Relaxed structures from a DFT study of interstitial O near the interface of amorphous Al2O3 on amorphous InGaZn4O7

They can include metastable forms and reference structures, such as a clean host or a free molecule. Learned potentials proposed many of the starting structures, and made any amorphous part.

A periodic cell (Al104Ga22In22O311Zn88, charge -2), relaxed in HSE06:
547
Lattice="11 11 0 -11 11 0 0 0 25.5228" pbc="T T T"
Zn -0.634 7.956 0.036
O -8.853 11.312 0.013
O 2.203 11.382 0.029
Al -7.422 12.36 0.049
Al 3.641 12.398 0.014
Zn 3.394 4.411 0.09
O -2.545 7.784 0.112
Zn 0.59 12.472 0.072
Zn 3.725 15.405 0.142
Zn 0.563 1.39 0.153
O 5.718 15.101 0.192
Zn 2.456 17.874 0.162
O -2.403 18.787 0.218
Al -0.352 4.638 0.339
Zn -5.917 8.685 0.349
Zn 5.087 8.666 0.332
O -5.686 14.904 0.27
Al -0.296 15.695 0.359
Zn -0.42 18.937 0.434
Zn 2.128 7.102 0.487
O 6.991 9.734 0.549
Ga -4.405 11.526 0.51
Ga 6.657 11.505 0.453
In -3.538 5.813 0.648
O -4.051 9.755 0.603
O -7.818 8.822 0.737
In -3.446 16.875 0.697
O 3.223 8.925 0.777
Zn -2.409 13.331 1.347
O 2.952 5.672 1.446
O -5.051 7.235 1.392
O 5.994 7.248 1.418
Zn 8.645 13.256 1.415
O 3.014 16.636 1.476
O -7.092 12.857 1.711
O 4.019 12.938 1.67
O -0.535 1.564 1.824
O -0.567 12.616 1.769
O -3.163 3.897 2.114
O -0.126 4.506 2.122
In -3.258 8.451 2.083
In 7.738 8.501 2.11
O 6.88 12.321 2.082
O -4.183 12.402 2.115
O -3.269 15.003 2.052
O 1.013 7.628 2.2
O -0.214 15.608 2.174
O 0.788 18.667 2.151
In -5.327 14.221 2.28
In 5.805 14.196 2.3
Zn 4.453 6.538 2.361
Zn -6.534 6.561 2.418
O -2.51 6.536 2.484
Zn 1.347 16.8 2.534
Zn 1.366 5.712 2.626
Zn -8.656 8.882 2.553
Zn 2.46 8.977 2.631
O -2.428 17.636 2.635
Zn -0.314 10.944 2.697
Zn 10.717 10.909 2.784
O -1.448 9.361 2.924
O 1.679 10.748 3.027
Ga 3.065 12.038 2.999
O -1.485 20.404 2.966
O -9.322 10.671 3.066
Ga -7.957 11.962 3.067
Zn 0.319 13.861 3.084
Zn 0.332 2.814 3.165
O 4.847 4.907 3.331
O 4.91 15.886 3.308
Zn -0.392 7.797 3.542
In -2.045 4.857 3.621
O 3.837 7.935 3.647
O -7.224 7.951 3.634
O -4.027 9.588 3.625
In -2.071 15.834 3.621
Zn -0.561 18.718 3.58
O 6.95 9.611 3.652
O 2.177 13.514 3.747
O 2.166 2.447 3.83
O 4.367 11.072 3.836
Zn 6.304 11.632 3.846
O -6.603 11.023 3.863
Zn -4.702 11.66 3.85
Zn -5.708 8.964 4.427
O 5.622 13.541 4.359
O -5.513 13.562 4.385
O 1.943 16.505 4.438
O 1.978 5.482 4.491
Zn 5.337 8.902 4.476
Ga -2.35 10.029 4.565
Ga 8.648 10.03 4.609
In 3.423 14.926 4.598
O -0.778 3.432 4.701
In 3.44 3.859 4.664
O -0.731 11.193 4.726
O -0.79 14.396 4.683
Zn -5.204 5.718 4.839
O 10.287 11.185 4.79
Zn -5.247 16.732 4.842
O 0.963 8.459 4.929
O 0.899 19.398 4.917
O -1.014 6.372 4.951
Zn 1.064 10.422 5.034
Zn 2.629 7.341 5.085
Zn -9.95 10.344 5.115
O -1.059 17.311 5.051
Zn 2.59 18.351 5.086
O -3.38 5.044 5.302
O -3.328 11.444 5.335
O -3.428 16.01 5.283
O 7.679 11.432 5.378
O -4.642 7.386 5.549
O 6.355 7.369 5.593
In 0.383 4.863 5.739
Zn -6.751 11.469 5.749
Zn 4.234 11.463 5.727
In 0.38 15.843 5.726
O -2.065 8.672 5.787
O -2.075 19.639 5.785
Ga -2.857 6.897 5.884
Zn 9.417 12.544 5.95
Zn -1.576 12.585 5.888
Ga -2.865 17.859 5.905
O 4.64 4.659 6.107
O 4.642 15.643 6.067
O -5.898 9.751 6.194
O 5.092 9.753 6.199
O -8.61 11.203 6.226
O 2.375 11.208 6.223
In -4.563 14.239 6.186
In 6.456 14.219 6.181
In -0.247 7.995 6.609
In -0.268 18.956 6.634
O 1.792 3.581 6.677
O 1.791 14.589 6.673
O 3.254 7.734 6.87
Zn -4.354 10.816 6.895
Zn 6.623 10.819 6.921
O 3.245 18.734 6.862
Zn 1.499 1.659 7.026
O -5.627 12.463 7.034
O 5.352 12.461 7.018
Zn 1.507 12.668 7.04
O -2.816 13.464 7.132
Zn -5.681 8.137 7.218
O 8.187 13.461 7.16
Zn 5.313 8.154 7.263
O 0.544 6.179 7.412
O 0.559 17.158 7.427
Zn -8.264 9.582 7.478
Zn 2.726 9.584 7.471
O -0.308 1.457 7.617
O -0.312 12.464 7.592
O 0.743 20.404 7.627
O -2.263 6.923 7.714
O 0.754 9.375 7.692
O -2.264 17.922 7.738
Zn 4.684 5.135 7.986
Zn 4.677 16.125 7.955
Zn 2.305 6.804 8.249
O 6.248 15.05 8.181
O -4.746 15.052 8.203
Zn 2.312 17.8 8.25
O -4.232 9.668 8.443
Ga 1.971 3.827 8.526
O -5.401 6.762 8.525
O 6.756 9.659 8.465
Zn -1.312 13.862 8.536
Ga 1.964 14.837 8.526
Zn -1.297 2.862 8.557
O 5.608 6.768 8.558
Zn -6.771 12.184 8.584
Zn 4.229 12.177 8.581
Zn 0.036 10.85 8.67
Zn 0.031 21.833 8.68
Zn -3.688 5.64 8.81
Zn -4.018 13.364 8.791
Zn 6.988 13.381 8.813
Zn -3.69 16.638 8.845
O -7.168 10.301 8.935
O 3.83 10.296 8.931
O -8.454 13.11 8.896
O 2.552 13.122 8.899
Zn -0.754 5.724 8.95
Zn -0.746 16.725 8.964
O 3.106 5.12 9.111
In -2.671 8.529 9.118
In 8.322 8.522 9.145
O 3.116 16.12 9.109
O -2.219 4.475 9.341
O -2.209 15.478 9.346
O 0.392 4.005 9.416
O 0.395 15.008 9.429
O -1.506 10.136 9.706
O 9.491 10.13 9.727
O 2.419 7.697 9.903
O -5.324 12.414 9.933
O 5.682 12.402 9.935
O 2.387 18.715 9.894
Zn -5.304 10.247 10.082
Zn 5.702 10.249 10.115
O -2.45 13.05 10.064
O 8.557 13.042 10.086
O -0.525 7.1 10.283
O -9.828 10.964 10.285
O 1.174 10.978 10.282
O -0.539 18.117 10.29
O -3.456 7.103 10.392
Zn -5.469 7.28 10.389
Zn 5.532 7.284 10.419
O -3.454 18.104 10.431
In -8.153 9.608 10.703
In 2.846 9.606 10.699
Ga -2.441 11.386 10.822
Ga 8.56 11.379 10.852
In -8.852 12.688 10.988
In 2.152 12.691 10.995
Ga -2.578 3.673 11.11
Ga 1.111 7.246 11.076
Ga -2.583 14.681 11.105
Ga 1.097 18.259 11.084
Zn 3.479 5.107 11.227
O -6.231 8.843 11.24
Zn 3.469 16.1 11.225
O 4.771 8.851 11.263
Zn 0.417 4.385 11.382
Zn -0.225 9.968 11.403
O -3.84 10.413 11.364
O 7.167 10.404 11.409
Ga -5.602 13.481 11.393
Ga 5.402 13.453 11.408
O -4.4 14.901 11.365
O 6.602 14.874 11.35
Zn 0.402 15.393 11.392
Zn -0.221 20.972 11.427
O -7.305 14.18 11.469
O 3.706 14.175 11.493
Zn -2.014 6.944 11.711
Zn -2.009 17.957 11.748
O -1.39 4.908 11.837
O -7.519 11.309 11.831
O 3.495 11.309 11.828
O -6.055 6.141 11.932
O -1.404 15.928 11.854
O 4.952 6.14 11.956
O 1.197 8.808 12.033
O 1.72 5.745 12.052
O 1.707 16.758 12.057
O 1.196 19.81 12.061
O 0.739 2.651 12.174
O -1.214 11.433 12.167
O 9.798 11.439 12.185
O 0.73 13.656 12.172
O -1.6 8.655 12.618
O -1.591 19.658 12.668
Zn -4.544 5.277 12.766
Zn -4.534 16.294 12.805
O -2.542 2.63 12.902
O -2.546 13.63 12.859
Zn -6.267 7.847 12.976
Zn 4.744 7.847 12.999
Zn -3.256 9.589 13
Ga -0.806 1.984 13.149
Zn 7.741 9.572 13.055
O -5.382 12.649 13.13
O 5.634 12.62 13.146
Ga -0.819 12.976 13.135
Al -6.876 11.528 13.425
Al 4.126 11.511 13.433
O -3.002 6.219 13.555
O -2.998 17.231 13.632
Zn 0.004 8.555 13.677
Zn 0.024 19.575 13.718
Zn -1.326 5.272 13.783
Zn -1.345 16.253 13.809
O 3.016 7.514 13.877
O 3.002 18.529 13.873
Al 2.012 6.049 14.026
Al 1.997 17.062 14.029
O -4.638 8.339 14.075
O 6.349 8.306 14.14
Ga -3.878 13.422 14.102
Ga 7.12 13.413 14.134
Zn -6.675 14.237 14.132
Zn 4.313 14.234 14.102
Zn 1.579 2.671 14.17
O 2.749 4.414 14.236
O 0.227 6.646 14.182
Zn 1.563 13.656 14.16
O 2.716 15.409 14.212
O 0.2 17.652 14.222
O -6.76 9.973 14.338
O -7.804 12.642 14.31
O 3.191 12.642 14.289
O 6.191 15.06 14.333
O 0.197 1.228 14.435
O -0.464 3.718 14.399
O 4.237 9.968 14.36
O 0.185 12.214 14.417
O -0.508 14.691 14.42
O -4.803 15.064 14.366
O 7.218 10.616 14.645
O -3.793 10.678 14.565
O 1.239 9.591 14.808
Al -3.411 7.3 14.914
Al -8.136 8.91 14.948
O 1.247 20.625 14.868
Al 2.857 8.892 14.953
Al -3.426 18.288 15.012
Al -5.178 9.771 15.238
Al 5.796 9.74 15.297
Al 0.366 10.95 15.539
Al -10.637 10.994 15.591
O -1.873 7.756 15.701
O -3.158 12.905 15.723
O 7.802 12.87 15.786
O 1.79 5.984 15.948
O -1.297 10.381 15.932
Al -2.852 11.195 15.931
O -1.935 18.788 15.87
O 4.356 5.679 16.04
Al 0.168 6.725 16.014
O 9.717 10.39 15.998
Al 8.129 11.16 16.018
Al 5.897 15.792 16.046
O 4.33 16.678 15.953
O 1.799 16.995 15.954
Al -0.222 3.79 16.115
Al -0.264 14.714 16.139
Al 2.942 15.439 16.109
Al -5.088 15.746 16.103
Al 0.154 17.684 16.052
Al 2.948 4.459 16.16
O -4.222 6.41 16.163
O -6.402 14.236 16.186
O 1.486 14.23 16.243
O 4.613 14.231 16.157
O 1.501 3.255 16.267
O -4.178 17.34 16.264
O -5.684 11.153 16.548
O -0.882 5.422 16.577
O -7.806 8.386 16.585
O 3.181 8.386 16.591
O 5.354 11.144 16.586
O -0.886 16.367 16.619
O 6.384 8.868 16.738
O -4.48 8.958 16.66
Al -1.316 8.888 16.908
O -3.589 4.177 16.953
O 0.974 11.482 17.01
O -3.587 15.098 17.038
Al -1.269 19.931 17.018
O 0.329 8.191 17.053
O -10.123 11.572 17.084
Al -6.174 12.768 17.13
Al 4.87 12.778 17.131
O 0.334 19.157 17.072
O -1.159 2.918 17.25
O -1.149 13.805 17.294
Al 3.54 17.489 17.374
Al 3.562 6.485 17.451
Al 1.633 12.953 17.497
Al 7.965 13.552 17.528
Al 1.613 2.016 17.558
Al -2.404 5.333 17.557
Al -3.032 13.422 17.57
Al -2.412 16.275 17.61
Al -4.544 7.477 17.738
O -3.275 11.185 17.677
Al 6.471 7.419 17.84
Al 1.924 8.636 17.85
O 7.751 10.98 17.755
Al 1.92 19.611 17.831
O 3.056 4.734 17.945
O 3.305 12.539 17.936
O 3.069 15.732 17.871
Al 6.097 10.224 18.019
Al -4.888 10.278 17.962
O -7.727 12.52 17.952
O -4.853 13.324 18.223
O 6.189 13.361 18.217
O -5.931 6.524 18.356
O 5.07 6.517 18.474
O -3.21 6.584 18.506
O -1.879 9.209 18.505
O 2.464 7.191 18.636
O -3.165 17.539 18.599
O 2.449 18.167 18.61
O -1.531 20.374 18.723
O -8.812 10.012 18.815
O 2.309 10.012 18.838
O 1.086 2.966 18.938
O 1.11 13.905 18.886
O -5.101 8.816 18.973
Al -0.802 3.085 19.111
O -1.797 4.606 19.118
O 6.008 8.794 19.114
O 8.803 12.897 19.073
Al -2.096 11.052 19.192
Al -7.683 11.301 19.237
O -2.19 12.851 19.184
Al -0.773 13.991 19.188
O -1.775 15.522 19.166
O -5.921 11.125 19.316
O 5.107 11.142 19.335
Al 8.957 11.129 19.258
Al 3.346 11.355 19.259
Al 2.515 15.119 19.375
Al 2.502 4.221 19.519
Al -5.263 14.105 19.72
Al 5.757 14.143 19.733
O -0.443 10.671 19.817
O -4.498 4.725 20.039
Al -5.737 5.973 20.026
Al -0.966 8.723 19.967
O 3.953 14.165 20.049
O 1.124 5.332 20.069
Al -2.755 5.741 20.125
Al 5.199 5.931 20.137
O 0.769 8.385 20.102
O -7.053 14.141 20.117
O -4.53 15.685 20.117
O 1.26 16.237 20.085
O 0.702 19.361 20.14
O 10.683 11.28 20.242
Al -2.791 16.528 20.221
Al -1.04 19.451 20.155
Al 2.004 6.998 20.336
Al 2.123 17.933 20.328
O -1.639 7.138 20.396
Al -9.841 10.112 20.411
Al 1.167 10.156 20.359
Al -5.962 8.689 20.512
O -3.334 10.646 20.468
Al 5.065 8.648 20.608
O 7.75 10.843 20.562
O 3.671 16.67 20.645
O -1.775 17.97 20.611
O 3.562 5.59 20.652
O 2.367 11.516 20.732
O -8.567 11.408 20.759
O -0.49 3.056 20.948
O -7.69 8.396 20.912
Al -4.892 11.345 20.871
Al 6.105 11.403 20.888
O 3.342 8.341 21.002
O -0.298 14.016 21.002
O -5.088 7.23 21.107
O -5.093 13.07 21.127
O 5.869 7.152 21.243
O 5.867 13.12 21.151
Al 0.517 4.418 21.413
Al 0.796 15.315 21.47
Al -0.254 1.449 21.648
O -5.743 9.999 21.648
O -1.417 9.19 21.674
O 5.31 10.017 21.66
O -1.445 20.277 21.661
Al -6.704 13.642 21.842
Al 4.157 13.744 21.853
O 2.104 3.806 22.026
O -2.585 5.674 21.99
Al -1.92 7.418 22.12
O 2.44 14.718 22.11
O -2.463 16.283 22.135
O 1.938 17.669 22.122
O 1.823 6.682 22.15
Al -2.691 10.354 22.178
Al 8.411 10.533 22.225
O -1.838 11.893 22.244
O -10.024 10.053 22.33
O 0.96 10.153 22.296
Al -0.498 12.957 22.387
Al -1.96 18.013 22.356
Al 3.228 5.352 22.509
Al -8.649 11.331 22.545
Al 2.288 11.418 22.532
O 9.25 12.152 22.528
Al 3.448 16.438 22.504
Al -7.998 8.156 22.69
O 3.929 12.181 22.718
Al 2.981 8.092 22.767
O -7.053 12.181 22.753
O -6.409 15.098 22.841
O 4.832 15.171 22.774
O 1.06 1.615 22.918
O -3.356 8.133 22.877
O -0.241 4.891 22.957
Al -4.965 7.329 22.993
O -4.169 11.314 22.962
O 6.831 11.396 22.963
O -6.709 6.976 23.105
Al 5.956 7.18 23.135
O 7.679 7.751 23.113
O 0.302 15.758 23.079
O 4.19 6.824 23.182
O 1.088 12.71 23.195
O -0.512 18.462 23.241
Al -2.05 4.711 23.335
O -0.565 7.562 23.331
Al -0.391 9.434 23.28
Al -0.413 20.295 23.3
O -3.387 3.453 23.363
Al -5.919 10.62 23.371
Al 5.035 10.622 23.352
O -7.736 9.901 23.474
O 3.248 9.886 23.482
Al -2.951 12.648 23.547
Al 7.908 12.725 23.515
Al -2.312 15.242 23.542
O -1.428 13.761 23.625
O -3.833 14.255 23.554
Al 0.916 17.397 23.626
Al 1.594 3.287 23.74
Al 0.836 6.395 23.671
O 8.918 9.934 23.877
O -2.036 9.991 23.915
Al 1.74 14.528 23.886
Al 6.124 15.322 23.943
O 5.784 8.87 24.049
O 2.214 5.099 24.086
O -4.378 5.987 24.093
O -5.221 8.931 24.081
Al -5.179 15.194 24.12
O 2.57 16.252 24.159
O 1.967 18.924 24.158
O 1.956 7.891 24.255
O -4.553 16.826 24.289
Al -3.347 8.979 24.532
Al 7.708 8.855 24.554
O 3.187 13.833 24.731
O -8.086 13.733 24.787
Al -8.902 9.584 24.972
O 0.314 9.62 25.008
Al 2.134 9.639 24.992
O 5.054 11.442 25.05
O 0.279 20.547 25.016
O 0.32 3.208 25.066
O -1.956 4.829 25.126
O -5.991 11.446 25.078
O 8.01 12.514 25.24
O -1.931 15.833 25.192
O -2.988 12.377 25.297
O 0.312 6.215 25.445
O 0.713 14.376 25.381
O 0.442 17.22 25.421
